Relaxed structures: Tl4CdHgSe4

In Tl4CdHgSe4, every Se atom was replaced by S or Te. Each began in the structure of Tl4CdHgSe4, and the atoms and the lattice relaxed within its symmetry.

Tl4CdHgSe4 (P2/m), relaxed in PBEsol (VASP) (doubtful):
{"group": "P2/m", "cell": {"a": 6.117, "b": 4.114, "c": 11.435, "beta": 90.87}, "sites": [["Cd", "1b", 0, 0.5, 0], ["Hg", "1h", 0.5, 0.5, 0.5], ["Se", "2n", 0.2432, 0.5, 0.3297], ["Se", "2n", 0.2553, 0.5, 0.8326], ["Tl", "2m", 0.1218, 0, 0.6345], ["Tl", "2m", 0.3797, 0, 0.1342]]}

Tl4CdHgS4 (P2/m), relaxed in r2SCAN (VASP):
{"group": "P2/m", "cell": {"a": 6.143, "b": 3.987, "c": 11.666, "beta": 90.94}, "sites": [["Cd", "1b", 0, 0.5, 0], ["Hg", "1h", 0.5, 0.5, 0.5], ["S", "2n", 0.2225, 0.5, 0.8374], ["S", "2n", 0.281, 0.5, 0.3339], ["Tl", "2m", 0.0829, 0, 0.6441], ["Tl", "2m", 0.4172, 0, 0.1427]]}

Tl4CdHgTe4 (P2/m), unstable to distortion according to a learned potential, relaxed in r2SCAN (VASP) (doubtful: it relaxed to a cell whose proportions differ from the given one's by over 8%):
{"group": "P2/m", "cell": {"a": 8.081, "b": 4.742, "c": 9.729, "beta": 94.3}, "sites": [["Cd", "1b", 0, 0.5, 0], ["Hg", "1h", 0.5, 0.5, 0.5], ["Te", "2n", 0.2144, 0.5, 0.3438], ["Te", "2n", 0.2707, 0.5, 0.8622], ["Tl", "2m", 0.1185, 0, 0.643], ["Tl", "2m", 0.3873, 0, 0.1399]]}

Tl4CdHgS4 (P2/m), held on the lattice of Tl4CdHgSe4, relaxed in PBEsol (VASP):
{"group": "P2/m", "cell": {"a": 6.117, "b": 4.114, "c": 11.435, "beta": 90.85}, "sites": [["Cd", "1b", 0, 0.5, 0], ["Hg", "1h", 0.5, 0.5, 0.5], ["S", "2n", 0.2237, 0.5, 0.8348], ["S", "2n", 0.2776, 0.5, 0.332], ["Tl", "2m", 0.0753, 0, 0.6446], ["Tl", "2m", 0.4251, 0, 0.1435]]}

Tl4CdHgS4 (P2/m), held on the lattice of Tl4CdHgSe4, relaxed in r2SCAN (VASP):
{"group": "P2/m", "cell": {"a": 6.349, "b": 4.204, "c": 11.664, "beta": 90.7}, "sites": [["Cd", "1b", 0, 0.5, 0], ["Hg", "1h", 0.5, 0.5, 0.5], ["S", "2n", 0.2163, 0.5, 0.8381], ["S", "2n", 0.2847, 0.5, 0.3359], ["Tl", "2m", 0.0639, 0, 0.6482], ["Tl", "2m", 0.4376, 0, 0.1477]]}
